Relaxed structures: In0.8125Ga0.1875As/In0.25Al0.1875Ga0.5625Sb on InAs(001)

Each layer is strained to the substrate's lattice, and an alloy is one quasirandom cell.

Bulk In0.25Al0.1875Ga0.5625Sb, strained in its (001) plane (3 Al, 9 Ga, 4 In and 16 Sb atoms), relaxed in r2SCAN+rVV10:
32
Lattice="8.6069 0 0 0 8.6069 0 0 0 12.7021" pbc="T T T"
Ga 4.313 4.324 0.753
Ga 8.599 4.321 0.759
In 4.32 8.594 0.773
In 8.59 8.593 0.772
Sb 6.47 4.308 2.33
Sb 2.141 4.383 2.271
Sb 6.456 0.01 2.548
Sb 2.151 8.508 2.478
In 2.131 2.205 3.998
Al 6.481 2.217 3.997
Ga 2.127 6.382 3.993
Al 6.473 6.402 3.987
Sb 4.291 6.35 5.498
Sb 4.388 2.258 5.591
Sb 0.006 6.432 5.589
Sb 8.529 2.159 5.68
Ga 4.307 4.331 7.171
Ga 8.603 4.32 7.175
In 4.311 8.582 7.164
Ga 8.604 8.578 7.179
Sb 2.152 4.306 8.699
Sb 6.454 4.326 8.699
Sb 2.072 0 8.815
Sb 6.541 8.589 8.822
Ga 2.135 2.196 10.3
Al 6.466 2.199 10.294
Ga 2.137 6.413 10.295
Ga 6.47 6.411 10.29
Sb 4.293 2.237 11.834
Sb 4.315 6.378 11.802
Sb 8.595 6.362 11.825
Sb 0.005 2.25 11.855

A superlattice of the two layers (5 Al, 24 As, 17 Ga, 26 In and 24 Sb atoms), relaxed in r2SCAN:
96
Lattice="8.6069 0 0 0 8.6069 0 0 0 36.7982" pbc="T T T"
In 4.335 8.559 0.718
Ga 4.339 4.359 0.758
In 8.577 4.353 0.767
In 8.568 8.547 0.768
As 2.256 4.316 2.108
As 6.357 4.429 2.229
As 2.171 8.601 2.208
As 6.424 8.481 2.327
In 2.197 2.189 3.665
In 6.415 2.183 3.67
In 2.192 6.424 3.684
Ga 6.412 6.421 3.718
As 0.004 2.157 5.115
As 8.515 6.442 5.053
As 4.305 2.248 5.24
As 4.391 6.36 5.178
Ga 4.321 4.316 6.61
In 8.592 4.317 6.602
In 4.319 8.592 6.622
In 8.589 8.588 6.607
As 2.252 4.315 8
As 6.357 4.302 8.028
As 6.447 0.004 8.143
As 2.159 8.604 8.114
In 2.195 2.192 9.592
In 6.418 2.19 9.602
In 2.193 6.423 9.582
In 6.415 6.42 9.592
As 0.003 6.45 11.035
As 8.603 2.157 11.065
As 4.315 2.244 11.19
As 4.301 6.368 11.163
Ga 4.316 4.322 12.563
In 8.59 4.319 12.552
In 4.318 8.594 12.608
In 8.587 8.591 12.575
As 2.249 4.306 13.925
As 6.356 4.39 13.991
As 2.143 0.006 14.084
As 6.457 8.515 14.152
In 2.175 2.215 15.515
In 6.433 2.207 15.503
In 2.17 6.401 15.507
Ga 6.432 6.394 15.466
As 8.484 6.339 16.874
As 4.424 6.36 16.932
As 8.602 2.266 16.999
As 4.309 2.256 17.059
Ga 8.566 4.341 18.349
In 8.559 8.57 18.344
Ga 4.348 4.347 18.4
In 4.352 8.574 18.406
Sb 2.129 4.409 19.854
Sb 6.485 4.311 19.978
Sb 2.134 8.488 20.048
Sb 6.475 0.006 20.183
In 2.122 2.202 21.558
Al 6.489 2.214 21.617
Ga 2.118 6.386 21.595
Al 6.481 6.403 21.615
Sb 4.285 6.349 23.099
Sb 4.372 2.255 23.176
Sb 0.012 6.432 23.204
Sb 8.543 2.155 23.28
Ga 0 4.314 24.776
Ga 4.3 4.325 24.766
Ga 0 8.578 24.783
In 4.305 8.583 24.757
Sb 2.149 4.304 26.297
Sb 6.454 4.321 26.29
Sb 2.07 8.605 26.414
Sb 6.539 8.586 26.413
Ga 2.128 2.194 27.89
Al 6.468 2.195 27.881
Ga 2.13 6.412 27.89
Ga 6.473 6.407 27.882
Sb 0.002 2.246 29.45
Sb 4.292 2.235 29.402
Sb 4.312 6.375 29.381
Sb 8.595 6.362 29.431
Ga 4.31 4.316 31.019
In 4.318 8.598 31.039
Ga 8.601 4.314 31.063
In 8.592 8.598 31.084
Sb 6.445 4.303 32.604
Sb 2.163 4.365 32.562
Sb 6.428 0.016 32.827
Sb 2.176 8.522 32.772
Al 6.434 6.4 34.246
In 2.178 2.206 34.327
Al 6.431 2.222 34.277
Ga 2.18 6.379 34.262
Sb 0.007 6.433 35.739
Sb 4.304 6.343 35.828
Sb 8.497 2.16 35.893
Sb 4.414 2.268 35.978
